Relaxed structures from a DFT study of an O vacancy near the interface of amorphous SiO2 on amorphous InGaZnO4

They can include metastable forms and reference structures, such as a clean host or a free molecule. Learned potentials proposed many of the starting structures, and made any amorphous part.

A reaction's end (Ga20HIn20O149Si35Zn20, charge +1), relaxed in r2SCAN:
245
Lattice="11 0 0 0 11 0 0 0 26.3236" pbc="T T T"
O 6.89 4.548 0.053
Si 9.317 10.087 0.13
O 4.74 10.294 0.084
O 7.625 9.983 0.213
O 6.717 1.896 0.409
O 9.783 0.555 0.461
Zn 8.839 2.15 0.602
O 4.637 3.763 0.58
Zn 0.447 5.778 0.595
O 1.534 7.479 0.553
Ga 6.273 0.163 0.744
O 2.123 2.517 0.732
O 2.094 10.441 0.821
In 5.41 5.818 0.946
O 9.547 6.021 1.024
O 6.671 7.472 1.152
O 10.01 9.041 1.193
Zn 3.004 3.888 1.943
In 8.656 7.575 1.944
Ga 0.873 8.73 1.936
In 1.866 1.008 2.196
O 9.103 3.139 2.233
O 1.051 4.726 2.223
O 6.021 10.798 2.507
O 4.287 5.417 2.684
Zn 4.543 9.401 2.661
Ga 10.704 3.598 2.937
O 2.623 8.467 2.871
O 0.705 10.306 3.143
O 6.031 2.854 3.182
O 10.894 7.503 3.161
O 3.461 10.927 3.345
O 3.186 2.545 3.395
O 0.572 2.077 3.543
Zn 7.877 2.487 3.536
Zn 3.602 6.991 3.729
O 8.159 8.576 3.692
Ga 5.54 4.513 3.781
O 7.019 5.609 3.899
Zn 0.761 5.917 3.874
Zn 7.349 10.288 3.902
In 5.003 1.222 3.952
O 5.09 8.22 4.181
Ga 2.193 9.854 4.206
O 8.545 0.793 4.269
O 10.309 4.565 4.535
In 10.624 0.544 4.703
Zn 6.77 7.409 4.766
O 2.356 6.142 4.947
In 9.896 8.127 4.917
Ga 2.457 2.212 5.065
O 6.072 10.91 5.306
O 1.786 0.526 5.445
O 4.765 4.617 5.455
In 8.341 5.003 5.458
O 7.288 3.138 5.633
O 2.679 8.955 5.728
O 4.219 1.95 5.85
O 10.79 9.735 5.786
O 8.412 7.047 5.903
Zn 4.96 9.253 5.927
O 10.08 1.857 6.295
O 1.849 3.526 6.273
Zn 10.839 3.661 6.304
Ga 3.133 4.958 6.263
O 0.109 6.904 6.276
In 7.88 1.179 6.382
Ga 1.842 7.483 6.507
Ga 5.63 3.498 6.723
O 6.093 7.886 6.896
O 8.309 10.263 7.104
O 9.418 4.745 7.32
In 2.029 10.424 7.28
Ga 4.516 0.941 7.414
O 2.94 6.326 7.456
O 4.258 10.139 7.571
O 6.104 1.787 7.678
O 6.595 4.88 7.661
Ga 7.566 8.675 7.662
Zn 10.126 9.709 7.667
Ga 10.137 6.474 7.82
O 4.003 3.88 7.887
Zn 10.382 1.611 8.245
O 1.508 8.541 8.194
O 2.867 1.225 8.283
Zn 5.636 6.571 8.316
Ga 2.385 3.006 8.398
O 9.211 8.004 8.412
O 0.367 10.981 8.423
O 8.467 2.109 8.48
Ga 7.982 3.974 8.563
O 0.561 3.147 8.743
O 0.369 5.912 9.093
In 2.278 6.887 9.416
O 6.89 9.182 9.358
Ga 6.842 1.442 9.543
O 4.34 7.593 9.456
In 4.828 9.57 9.676
Zn 4.821 4.049 9.785
O 6.632 3.307 9.929
O 8.931 4.833 9.938
O 5.202 0.619 9.973
Ga 10.766 4.309 9.99
Zn 0.951 9.612 9.991
O 3.081 3.036 10.24
O 6.356 6.235 10.365
O 10.15 10.153 10.536
O 3.575 5.516 10.602
O 2.89 10.026 10.636
In 3.143 1.053 10.703
In 8.441 9.072 10.682
O 7.979 0.894 11.028
O 1.406 7.946 11.094
O 9.974 2.719 11.215
Ga 7.944 5.855 11.155
Ga 10.171 0.837 11.336
Ga 4.824 6.753 11.264
O 1.084 1.033 11.499
Zn 2.487 4.266 11.59
O 0.626 4.79 11.57
O 9.044 7.234 11.608
In 7.904 2.93 11.753
O 4.764 8.492 11.999
H 1.257 0.464 12.288
O 5.808 2.676 12.381
In 0.204 6.827 12.364
O 7.614 4.802 12.612
In 2.722 8.948 12.646
O 7.513 9.383 12.573
O 3.521 1.305 12.843
Zn 10.85 3.594 12.997
O 9.888 0.123 13.095
Zn 7.858 0.281 13.062
O 4.646 5.825 13.105
Si 5.084 1.563 13.324
O 5.888 0.169 13.417
O 2.239 6.963 13.437
Ga 5.776 9.202 13.442
Zn 8.527 7.953 13.54
O 10.396 8.46 13.502
O 1.34 10.234 13.518
O 2.573 4.309 13.553
O 10.28 5.524 13.676
O 8.172 2.154 13.826
In 5.99 4.264 13.876
Si 10.787 9.986 13.891
Si 3.225 5.796 13.951
O 6.688 7.825 14.401
In 2.681 2.45 14.485
O 4.115 9.304 14.461
O 4.831 2.49 14.665
Si 9.476 2.639 14.714
Si 9.757 5.48 15.195
O 8.666 6.686 15.411
O 10.306 10.104 15.444
O 9.058 4.044 15.46
O 6.362 5.332 15.515
O 3.49 5.781 15.539
Si 7.018 6.771 15.612
O 9.841 1.615 15.913
Si 4.128 9.784 16.032
O 1.901 2.098 16.249
O 0.026 5.677 16.16
O 5.458 10.684 16.208
O 2.828 10.655 16.442
Si 9.559 0.116 16.456
O 7.953 10.908 16.492
O 4.395 3.807 17.03
O 6.665 7.429 17.038
Si 3.62 5.217 17.062
O 4.267 8.551 17.059
Si 6.558 0.292 17.218
Si 2.508 1.021 17.29
O 6.343 1.901 17.332
O 2.115 5.007 17.628
Si 0.582 5.537 17.657
Si 5.018 2.626 17.941
Si 5.286 7.59 17.874
O 10.104 10.832 17.94
O 3.876 1.484 18.027
O 4.474 6.201 18.013
O 0.563 7.025 18.298
O 1.445 0.826 18.474
O 10.617 4.559 18.511
O 6.437 10.66 18.711
Si 10.942 0.679 19.027
O 10.129 2.067 19.204
O 5.764 8.185 19.305
O 5.417 3.215 19.395
O 2.595 8.15 19.604
Si 1.175 7.375 19.742
Si 10.359 3.559 19.754
Si 5.857 9.712 19.886
O 4.319 10.039 20.299
O 3.126 3.927 20.428
O 0.044 10.943 20.45
O 1.422 5.994 20.527
O 0.171 8.325 20.577
O 0.656 3.496 20.704
Si 4.714 3.897 20.672
O 9.114 4.066 20.679
O 5.169 5.441 20.862
Si 3.31 8.908 20.855
Si 1.798 4.54 21.091
O 6.7 9.857 21.249
Si 0.55 9.708 21.347
O 2.143 9.687 21.659
O 4.032 7.759 21.767
O 5.013 3.057 22.015
Si 4.972 6.478 22.086
Si 8.831 3.965 22.271
O 6.457 6.991 22.417
O 7.571 3.011 22.554
O 1.943 4.716 22.686
O 10.826 9.799 22.767
Si 6.744 10.394 22.799
O 6.054 0.855 22.924
O 8.874 8.051 22.859
Si 6.124 2.454 23.016
O 10.168 3.45 23.013
O 8.523 5.42 22.974
O 8.328 10.621 23.112
Si 7.833 6.882 23.213
O 4.356 5.623 23.35
Si 9.415 9.478 23.436
Si 2.918 5.072 23.91
O 6.09 9.377 23.853
O 5.784 2.942 24.528
Si 10.563 3.446 24.586
O 0.731 2.355 24.82
O 2.967 3.701 24.797
O 2.345 6.34 24.76
O 7.555 6.897 24.825
O 9.666 9.414 25.023
O 2.989 0.928 25.141
O 2.818 9.081 25.096
O 10.895 4.936 25.187
O 9.127 3.175 25.338
Si 2.237 2.373 25.433
In 8.699 5.277 25.654
Si 2.736 7.574 25.741
In 6.197 8.456 25.65
Si 3.142 10.475 25.907
Si 5.949 3.225 26.11
O 4.293 7.293 26.228

A reaction's end (Ga20HIn20O149Si35Zn20, charge +1), relaxed in r2SCAN:
245
Lattice="11 0 0 0 11 0 0 0 26.3236" pbc="T T T"
O 4.799 10.291 0.01
Si 9.34 10.082 0.126
O 7.651 9.97 0.22
O 6.744 1.886 0.365
O 9.804 0.551 0.451
O 1.558 7.479 0.524
Zn 8.857 2.142 0.575
O 4.673 3.741 0.551
Zn 0.468 5.776 0.581
Ga 6.294 0.16 0.735
O 2.18 2.508 0.726
O 2.171 10.451 0.813
In 5.422 5.787 0.924
O 9.562 6.02 0.975
O 6.651 7.461 1.144
O 10.035 9.029 1.177
In 8.645 7.568 1.868
Ga 0.905 8.694 1.925
Zn 2.998 3.873 1.97
In 1.896 0.997 2.196
O 9.055 3.202 2.172
O 1.052 4.71 2.193
O 6.017 10.774 2.49
O 4.279 5.388 2.662
Zn 4.575 9.372 2.703
O 2.695 8.443 2.845
Ga 10.686 3.583 2.868
O 10.952 7.457 3.116
O 0.734 10.252 3.118
O 5.99 2.803 3.166
O 0.476 2.012 3.382
O 3.139 2.534 3.45
O 3.486 10.914 3.373
Zn 7.853 2.484 3.458
O 8.167 8.566 3.615
Zn 3.631 6.966 3.742
Ga 5.529 4.474 3.761
O 7.006 5.568 3.814
Zn 7.397 10.288 3.838
Zn 0.787 5.87 3.879
In 5.017 1.184 4.019
O 8.543 0.822 4.22
Ga 2.209 9.826 4.177
O 5.112 8.198 4.257
O 10.345 4.503 4.505
In 10.617 0.57 4.657
Zn 6.811 7.38 4.702
In 9.903 8.095 4.823
O 2.385 6.103 4.94
Ga 2.511 2.179 5.156
O 6.172 10.877 5.291
O 1.721 0.529 5.431
O 4.769 4.579 5.443
In 8.381 4.95 5.351
O 7.286 3.155 5.589
O 2.603 8.953 5.712
O 10.591 9.771 5.722
O 8.43 6.965 5.769
O 4.218 1.867 5.916
Zn 5.063 9.271 5.979
O 0.117 6.902 6.178
In 7.881 1.196 6.343
O 10.058 1.826 6.319
O 1.835 3.518 6.313
Zn 10.816 3.624 6.323
Ga 3.151 4.95 6.282
Ga 1.838 7.466 6.495
Ga 5.648 3.507 6.725
O 6.176 7.95 7.027
O 9.401 4.757 7.286
In 2.007 10.425 7.268
O 2.958 6.341 7.449
O 8.216 10.454 7.443
O 4.219 10.137 7.537
Ga 4.51 0.959 7.622
O 6.135 1.843 7.611
Zn 10.068 9.735 7.589
O 6.558 4.863 7.74
Ga 10.093 6.508 7.694
O 3.983 3.874 7.87
Ga 7.546 8.793 7.886
O 1.489 8.535 8.159
O 2.746 1.241 8.263
Zn 10.321 1.589 8.318
O 9.23 8.041 8.286
Ga 2.335 3.039 8.382
Zn 5.703 6.597 8.384
O 0.308 10.941 8.434
O 8.46 2.199 8.532
Ga 7.984 4.018 8.603
O 0.507 3.152 8.79
O 0.372 5.984 8.965
In 2.277 6.915 9.404
Ga 6.807 1.494 9.453
O 4.337 7.621 9.479
O 5.059 0.686 9.623
O 6.878 9.138 9.601
In 4.783 9.595 9.692
Zn 4.792 4.109 9.764
Ga 10.779 4.469 9.891
O 8.946 4.878 9.941
Zn 0.85 9.573 9.928
O 6.552 3.282 10.057
O 3.066 3.068 10.208
O 6.339 6.202 10.404
In 3.059 1.078 10.646
O 3.531 5.549 10.596
O 2.766 10.05 10.551
O 10.296 10.372 10.838
In 8.351 9.682 10.917
O 7.617 0.766 10.977
O 1.364 7.982 11.076
Ga 7.976 5.902 11.178
Ga 4.805 6.794 11.258
O 9.836 2.609 11.452
O 0.56 4.831 11.516
Zn 2.447 4.246 11.609
O 9.026 7.321 11.667
Ga 10.569 0.953 11.758
In 7.766 2.719 11.875
O 1.321 1.545 11.999
O 4.806 8.583 11.988
In 0.181 6.857 12.356
O 3.849 0.645 12.524
O 7.612 4.715 12.549
In 2.739 9.018 12.594
O 5.711 2.603 12.926
O 7.639 9.496 12.861
Zn 10.845 3.645 13.004
O 4.592 5.916 13.068
O 10.003 0.156 13.408
O 2.205 7.025 13.397
O 2.534 4.314 13.514
Zn 8.582 7.904 13.54
Ga 5.792 9.199 13.517
Si 4.943 1.287 13.557
O 10.488 8.467 13.648
Zn 7.957 0.244 13.719
O 10.258 5.541 13.692
O 6.017 0.103 13.825
In 5.955 4.465 13.774
O 1.441 10.273 13.81
In 2.146 1.392 13.917
Si 3.129 5.78 13.893
O 8.23 2.138 14.01
Si 10.865 9.95 14.127
O 6.651 7.713 14.341
O 4.095 9.251 14.494
O 3.997 1.709 14.79
Si 9.558 2.68 14.807
Si 9.782 5.514 15.224
O 8.665 6.702 15.431
O 6.403 5.276 15.527
O 3.479 5.849 15.482
O 9.138 4.069 15.579
Si 7.011 6.744 15.602
O 10.394 10.079 15.688
O 1.641 1.805 16.032
O 9.945 1.632 16.057
Si 4.081 9.66 16.072
H 0.676 1.906 16.195
O 0.06 5.766 16.16
O 5.433 10.482 16.367
O 7.94 10.958 16.403
O 2.775 10.525 16.51
Si 9.549 0.124 16.585
O 4.405 3.783 16.839
Si 3.622 5.189 16.953
O 6.625 7.429 17.002
O 4.151 8.402 17.068
Si 6.542 0.234 17.227
Si 2.418 0.918 17.239
O 6.235 1.826 17.255
O 2.132 4.946 17.569
Si 0.63 5.558 17.641
Si 4.933 2.623 17.819
O 3.708 1.563 17.925
Si 5.25 7.518 17.862
O 4.501 6.091 17.984
O 9.908 10.86 18.126
O 0.66 7.037 18.295
O 1.3 0.824 18.38
O 10.644 4.588 18.492
O 6.56 10.65 18.741
Si 10.867 0.712 19.116
O 10.099 2.122 19.263
O 5.338 3.217 19.27
O 5.761 8.162 19.264
O 2.672 8.157 19.61
Si 1.245 7.402 19.742
Si 10.369 3.629 19.765
Si 5.924 9.674 19.873
O 4.394 10.047 20.291
O 3.138 3.945 20.431
O 0.109 0.013 20.533
O 0.238 8.389 20.531
Si 4.732 3.892 20.604
O 1.455 6.032 20.555
O 0.677 3.534 20.688
O 9.145 4.166 20.698
O 5.208 5.43 20.815
Si 3.387 8.916 20.86
Si 1.821 4.566 21.099
O 6.773 9.78 21.231
Si 0.623 9.73 21.369
O 2.219 9.704 21.658
O 4.104 7.759 21.761
O 5.084 3.023 21.917
Si 5.021 6.452 22.058
Si 8.872 3.983 22.288
O 6.512 6.942 22.394
O 7.617 3.015 22.531
O 1.95 4.709 22.692
O 6.122 0.832 22.845
O 8.922 8.035 22.848
O 10.902 9.755 22.79
Si 6.814 10.369 22.764
Si 6.167 2.433 22.958
O 10.216 3.443 22.996
O 8.564 5.41 23.053
O 8.401 10.611 23.06
Si 7.865 6.888 23.232
O 4.383 5.593 23.305
Si 9.467 9.461 23.429
O 6.17 9.36 23.825
Si 2.945 5.073 23.898
O 5.794 2.9 24.471
Si 10.612 3.434 24.574
O 2.377 6.356 24.72
O 0.779 2.345 24.81
O 3.003 3.709 24.79
O 7.579 6.929 24.835
O 9.685 9.411 25.015
O 3.037 0.934 25.115
O 2.848 9.087 25.074
O 10.941 4.923 25.172
O 9.171 3.157 25.308
Si 2.285 2.374 25.428
In 8.726 5.258 25.61
In 6.194 8.464 25.645
Si 2.763 7.58 25.716
Si 3.19 10.482 25.881
Si 5.969 3.208 26.054
O 4.315 7.28 26.198
O 6.9 4.544 26.286

A reaction's end (Ga20HIn20O149Si35Zn20, charge +1), relaxed in r2SCAN:
245
Lattice="11 0 0 0 11 0 0 0 26.3236" pbc="T T T"
Si 9.329 10.086 0.122
O 4.768 10.288 0.066
O 7.638 9.97 0.203
O 6.737 1.892 0.403
O 9.781 0.554 0.471
O 1.567 7.474 0.515
Zn 8.852 2.152 0.604
O 4.661 3.744 0.569
Zn 0.462 5.787 0.587
Ga 6.291 0.159 0.738
O 2.177 2.507 0.736
O 2.115 10.425 0.815
In 5.42 5.792 0.913
O 9.554 6.024 0.992
O 6.649 7.469 1.156
O 10.019 9.036 1.18
In 8.637 7.575 1.891
Ga 0.935 8.727 1.892
Zn 3.017 3.882 1.972
In 1.9 1.004 2.196
O 9.066 3.231 2.189
O 1.075 4.734 2.2
O 6.055 10.794 2.504
O 4.318 5.411 2.672
Zn 4.62 9.386 2.703
O 2.727 8.462 2.835
Ga 10.706 3.615 2.871
O 10.982 7.48 3.084
O 0.743 10.255 3.14
O 6.017 2.848 3.177
O 3.509 10.94 3.342
O 0.484 2.033 3.364
Zn 7.87 2.481 3.46
O 3.159 2.553 3.451
Zn 3.683 6.995 3.739
O 8.171 8.552 3.672
Ga 5.565 4.519 3.781
O 7.026 5.637 3.913
Zn 0.821 5.912 3.89
Zn 7.409 10.292 3.865
In 5.035 1.216 4.012
O 8.562 0.831 4.236
Ga 2.25 9.84 4.156
O 5.148 8.23 4.271
O 10.376 4.53 4.514
In 10.644 0.61 4.659
In 9.97 8.171 4.778
O 2.432 6.139 4.934
Zn 6.846 7.416 4.866
Ga 2.542 2.215 5.16
O 6.177 10.907 5.293
O 1.745 0.567 5.422
O 4.778 4.589 5.449
In 8.415 4.947 5.365
O 7.297 3.166 5.599
O 2.657 9.013 5.713
O 10.58 9.835 5.757
O 4.24 1.89 5.924
O 8.599 6.963 5.86
Zn 5.043 9.323 5.972
O 0.198 6.992 6.1
O 10.102 1.859 6.322
O 1.868 3.556 6.309
Zn 10.857 3.654 6.331
Ga 3.169 4.987 6.279
In 7.913 1.234 6.352
Ga 1.901 7.522 6.498
Ga 5.655 3.521 6.728
O 6.229 7.966 6.964
O 9.436 4.779 7.305
In 1.996 10.485 7.264
O 3.026 6.391 7.444
Ga 10.005 6.629 7.5
O 8.183 10.519 7.497
Ga 4.505 0.98 7.641
O 6.133 1.846 7.616
Zn 10.045 9.816 7.616
O 4.246 10.158 7.571
O 6.581 4.921 7.687
O 4.006 3.901 7.892
Ga 7.531 8.845 7.912
O 1.556 8.61 8.163
O 2.747 1.262 8.261
Zn 10.347 1.647 8.339
Zn 5.673 6.62 8.347
O 9.226 8.123 8.301
Ga 2.373 3.054 8.397
O 8.487 2.234 8.482
O 0.304 10.982 8.485
Ga 7.973 4.044 8.594
O 0.545 3.232 8.773
O 0.358 6.148 8.782
Ga 6.815 1.499 9.411
In 2.283 6.97 9.387
O 4.362 7.645 9.477
O 6.87 9.132 9.63
O 5.046 0.72 9.69
Ga 10.785 4.674 9.676
In 4.771 9.625 9.719
Zn 4.835 4.125 9.777
O 6.611 3.318 9.951
O 8.951 4.825 9.984
Zn 0.889 9.613 9.96
O 3.101 3.063 10.233
O 6.315 6.15 10.424
O 3.511 5.571 10.553
O 2.787 10.115 10.658
In 3.081 1.12 10.809
O 7.696 0.763 10.861
In 8.384 9.737 10.901
O 10.375 10.361 10.972
O 1.378 7.987 11.083
Ga 7.942 5.843 11.227
O 0.554 4.971 11.336
Ga 4.793 6.766 11.273
Zn 2.39 4.312 11.513
O 9.875 2.486 11.625
O 9.021 7.252 11.693
In 7.836 2.715 11.784
Ga 10.704 0.871 11.991
O 4.761 8.528 12.015
O 1.337 1.751 12.22
O 5.846 2.478 12.435
In 0.134 6.895 12.365
O 7.586 4.654 12.594
Zn 10.806 3.759 12.716
In 2.702 8.968 12.675
O 3.746 0.813 12.793
O 7.595 9.487 12.821
O 4.52 5.712 13.055
Si 5.127 1.403 13.427
O 2.167 6.911 13.399
O 2.375 4.223 13.474
Zn 8.508 7.888 13.524
Ga 5.767 9.17 13.519
O 9.968 0.09 13.551
O 10.329 5.387 13.691
O 10.395 8.378 13.738
O 6.007 0.109 13.801
Zn 7.965 0.182 13.79
In 5.862 4.188 13.801
O 1.374 10.124 13.755
Si 3.085 5.676 13.904
In 2.438 2.083 14.037
O 8.162 2.114 14.072
Si 10.864 9.854 14.218
H 10.661 2.692 14.25
O 6.619 7.663 14.301
O 4.095 9.199 14.49
O 4.597 2.458 14.557
Si 9.364 2.547 15.057
Si 9.776 5.447 15.212
O 8.627 6.604 15.346
O 6.355 5.191 15.457
O 3.41 5.677 15.486
Si 6.965 6.648 15.539
O 9.121 4.027 15.631
O 10.404 9.987 15.786
O 1.866 1.951 15.935
Si 4.037 9.649 16.065
O 9.736 1.523 16.234
O 0.027 5.733 16.166
O 5.379 10.505 16.323
O 2.734 10.518 16.436
O 7.896 10.767 16.453
Si 9.504 10.976 16.691
O 6.593 7.344 16.943
O 4.369 3.728 16.973
Si 3.576 5.119 17.008
Si 2.385 0.972 17.102
O 4.149 8.396 17.067
Si 6.503 0.172 17.238
O 6.247 1.775 17.293
O 2.083 4.939 17.624
Si 0.573 5.523 17.663
Si 5.24 7.479 17.834
O 3.713 1.438 17.924
Si 4.912 2.522 17.883
O 4.46 6.076 17.976
O 1.225 0.857 18.212
O 9.865 10.753 18.237
O 0.571 7.005 18.312
O 10.587 4.546 18.499
O 6.491 10.592 18.747
Si 10.89 0.693 19.084
O 5.77 8.1 19.241
O 10.072 2.072 19.293
O 5.317 3.084 19.351
O 2.615 8.094 19.614
Si 10.345 3.579 19.776
Si 1.165 7.382 19.752
Si 5.888 9.606 19.878
O 4.358 9.955 20.299
O 3.13 4.009 20.424
O 0.268 0.038 20.499
O 0.183 8.405 20.525
Si 4.713 3.84 20.637
O 1.346 6.022 20.593
O 0.669 3.504 20.685
O 9.126 4.124 20.715
O 5.285 5.348 20.84
Si 3.354 8.824 20.864
Si 1.787 4.564 21.102
O 6.736 9.734 21.238
Si 0.631 9.728 21.361
O 4.092 7.658 21.733
O 2.211 9.591 21.712
O 4.995 2.987 21.979
Si 5.042 6.388 22.059
Si 8.841 3.959 22.301
O 6.51 6.931 22.414
O 7.558 3.022 22.546
O 1.94 4.685 22.697
O 6.091 0.81 22.84
O 10.864 9.804 22.758
Si 6.773 10.344 22.762
O 8.926 8.026 22.862
Si 6.121 2.409 22.979
O 10.181 3.409 23.014
O 8.562 5.396 23.063
O 8.355 10.592 23.069
Si 7.871 6.876 23.239
O 4.393 5.544 23.312
Si 9.453 9.468 23.421
O 6.115 9.352 23.834
Si 2.945 5.047 23.894
O 5.769 2.855 24.504
Si 10.593 3.424 24.587
O 2.384 6.34 24.711
O 0.762 2.337 24.829
O 2.993 3.691 24.798
O 7.585 6.926 24.845
O 9.695 9.434 25.009
O 3.014 0.917 25.139
O 2.848 9.079 25.076
O 10.928 4.915 25.181
O 9.155 3.156 25.333
Si 2.27 2.364 25.438
In 8.722 5.257 25.625
In 6.195 8.456 25.643
Si 2.767 7.565 25.703
Si 3.167 10.465 25.9
Si 5.956 3.201 26.074
O 4.321 7.273 26.183
O 6.886 4.542 26.285

A reaction's end (Ga20HIn20O149Si35Zn20, charge +1), relaxed in r2SCAN:
245
Lattice="11 0 0 0 11 0 0 0 26.3236" pbc="T T T"
O 4.802 10.296 0.011
Si 9.354 10.094 0.108
O 7.662 9.973 0.197
O 6.748 1.891 0.397
O 9.805 0.559 0.471
O 1.566 7.478 0.524
Zn 8.856 2.149 0.596
O 4.673 3.744 0.572
Zn 0.468 5.779 0.571
Ga 6.305 0.156 0.734
O 2.179 2.513 0.725
O 2.171 10.448 0.818
In 5.423 5.795 0.921
O 9.562 6.024 0.969
O 6.651 7.472 1.142
O 10.047 9.03 1.153
In 8.651 7.582 1.855
Ga 0.917 8.706 1.914
Zn 3.001 3.877 1.97
In 1.903 1.005 2.195
O 9.05 3.215 2.187
O 1.054 4.72 2.192
O 6.029 10.767 2.49
O 4.284 5.401 2.664
Zn 4.591 9.373 2.711
O 2.708 8.45 2.847
Ga 10.686 3.598 2.871
O 10.961 7.476 3.112
O 0.74 10.255 3.124
O 5.99 2.806 3.17
O 0.477 2.022 3.373
O 3.496 10.921 3.37
O 3.14 2.539 3.453
Zn 7.855 2.496 3.479
O 8.176 8.568 3.611
Zn 3.642 6.971 3.748
Ga 5.526 4.479 3.76
O 7.001 5.573 3.837
Zn 7.407 10.292 3.838
Zn 0.793 5.887 3.87
In 5.026 1.186 4.025
O 8.55 0.825 4.228
Ga 2.224 9.831 4.174
O 5.119 8.203 4.276
O 10.342 4.525 4.504
In 10.627 0.576 4.643
Zn 6.825 7.39 4.709
In 9.914 8.114 4.82
O 2.387 6.114 4.944
Ga 2.517 2.185 5.16
O 6.183 10.876 5.292
O 1.724 0.534 5.433
O 4.755 4.561 5.438
In 8.367 4.958 5.377
O 7.291 3.143 5.584
O 2.595 8.972 5.72
O 10.555 9.799 5.746
O 8.449 6.978 5.781
O 4.216 1.861 5.924
Zn 5.087 9.283 5.996
O 0.129 6.934 6.175
In 7.905 1.197 6.348
O 10.097 1.835 6.305
O 1.843 3.523 6.32
Zn 10.827 3.642 6.295
Ga 3.151 4.953 6.283
Ga 1.853 7.475 6.493
Ga 5.645 3.497 6.721
O 6.184 7.966 7.061
O 9.423 4.768 7.29
In 1.987 10.44 7.275
O 2.975 6.352 7.447
O 8.178 10.479 7.514
Ga 4.495 0.952 7.637
O 6.126 1.816 7.6
Zn 10.04 9.77 7.612
O 4.218 10.13 7.557
O 6.58 4.891 7.666
Ga 10.081 6.536 7.669
O 3.998 3.881 7.884
Ga 7.541 8.797 7.949
O 1.509 8.556 8.179
O 2.74 1.232 8.277
Zn 10.346 1.62 8.299
O 9.238 8.061 8.3
Ga 2.364 3.032 8.403
Zn 5.677 6.58 8.37
O 8.484 2.211 8.457
O 0.293 10.946 8.494
Ga 7.967 4.022 8.587
O 0.54 3.163 8.823
O 0.365 6.012 8.944
Ga 6.83 1.462 9.394
In 2.277 6.921 9.398
O 4.339 7.606 9.498
O 5.058 0.677 9.67
O 6.882 9.084 9.678
In 4.785 9.581 9.696
Zn 4.833 4.096 9.794
Ga 10.755 4.507 9.847
O 6.616 3.282 9.931
O 8.924 4.874 9.951
Zn 0.879 9.562 9.956
O 3.12 3.05 10.223
O 6.281 6.092 10.413
O 3.477 5.546 10.592
O 2.802 10.062 10.648
In 3.085 1.083 10.756
O 7.707 0.731 10.853
In 8.351 9.69 10.994
O 10.352 10.32 10.976
O 1.359 7.958 11.087
Ga 7.918 5.846 11.224
Ga 4.782 6.736 11.285
O 9.869 2.576 11.417
Zn 2.343 4.259 11.512
O 0.484 4.844 11.508
Ga 10.703 0.972 11.668
O 8.941 7.312 11.682
In 7.825 2.689 11.774
O 4.806 8.52 12.012
O 1.352 1.681 12.065
In 0.127 6.852 12.345
O 5.821 2.49 12.404
O 7.584 4.64 12.581
In 2.736 8.928 12.638
O 3.688 0.873 12.775
Zn 10.711 3.656 12.995
O 7.682 9.577 12.994
O 4.551 5.737 13.064
Si 5.075 1.441 13.399
O 2.179 6.906 13.386
O 10.179 0.199 13.48
O 2.429 4.227 13.474
Ga 5.771 9.169 13.533
Zn 8.518 7.868 13.564
O 10.406 8.435 13.65
O 10.209 5.542 13.707
O 5.909 0.115 13.758
In 5.874 4.187 13.807
O 1.491 10.068 13.821
Si 3.111 5.684 13.897
Zn 7.822 0.236 14.014
H 10.45 0.954 14.048
In 2.372 2.12 13.976
O 8.159 2.118 14.029
Si 10.978 9.813 14.203
O 6.607 7.639 14.268
O 4.595 2.488 14.549
O 4.113 9.168 14.507
Si 9.46 2.719 14.863
Si 9.733 5.528 15.244
O 8.603 6.698 15.437
O 6.366 5.202 15.463
O 3.421 5.709 15.483
Si 6.935 6.673 15.548
O 9.072 4.096 15.632
O 10.4 10.047 15.707
O 1.883 1.98 15.9
O 9.846 1.59 16.002
Si 4.046 9.67 16.06
O 0.017 5.779 16.168
O 5.412 10.509 16.302
O 7.916 10.902 16.336
O 2.758 10.565 16.415
Si 9.538 0.105 16.586
O 6.527 7.396 16.924
O 4.39 3.765 16.974
Si 3.571 5.141 17
Si 2.405 1.017 17.075
O 4.113 8.457 17.112
Si 6.521 0.207 17.21
O 6.253 1.8 17.297
O 2.074 4.93 17.598
Si 0.584 5.559 17.653
Si 5.2 7.515 17.849
O 3.724 1.478 17.915
Si 4.924 2.559 17.885
O 4.422 6.111 17.985
O 9.854 10.874 18.133
O 1.24 0.901 18.185
O 0.638 7.045 18.29
O 10.579 4.622 18.512
O 6.563 10.577 18.698
Si 10.892 0.753 19.037
O 5.77 8.118 19.249
O 10.083 2.134 19.258
O 5.335 3.117 19.352
O 2.663 8.14 19.61
Si 1.222 7.412 19.737
Si 10.34 3.635 19.771
Si 5.926 9.631 19.857
O 4.402 10.012 20.28
O 0.227 0.05 20.438
O 3.126 3.978 20.419
O 0.224 8.42 20.508
Si 4.713 3.865 20.637
O 1.412 6.049 20.569
O 0.657 3.551 20.685
O 9.115 4.154 20.713
O 5.236 5.391 20.831
Si 3.387 8.892 20.855
Si 1.803 4.582 21.094
O 6.776 9.765 21.214
Si 0.64 9.766 21.322
O 4.112 7.731 21.746
O 2.227 9.679 21.664
O 5.011 3.021 21.98
Si 5.037 6.433 22.057
Si 8.846 3.979 22.302
O 6.524 6.938 22.393
O 7.567 3.041 22.552
O 1.953 4.711 22.688
O 10.874 9.833 22.72
Si 6.795 10.363 22.746
O 6.101 0.826 22.821
O 8.936 8.049 22.85
Si 6.13 2.423 22.978
O 10.187 3.422 23.005
O 8.574 5.417 23.069
O 8.375 10.621 23.057
Si 7.879 6.9 23.232
O 4.391 5.591 23.314
Si 9.471 9.493 23.402
O 6.147 9.356 23.808
Si 2.949 5.072 23.894
O 5.774 2.856 24.503
Si 10.603 3.428 24.577
O 2.378 6.357 24.716
O 0.777 2.345 24.81
O 3.001 3.712 24.793
O 7.59 6.947 24.836
O 9.723 9.462 24.987
O 3.033 0.934 25.121
O 2.849 9.09 25.075
O 10.937 4.92 25.166
O 9.168 3.157 25.327
Si 2.282 2.376 25.428
In 8.723 5.261 25.604
In 6.193 8.469 25.632
Si 2.766 7.58 25.711
Si 3.192 10.482 25.884
Si 5.965 3.203 26.074
O 4.319 7.282 26.191
O 6.891 4.548 26.275
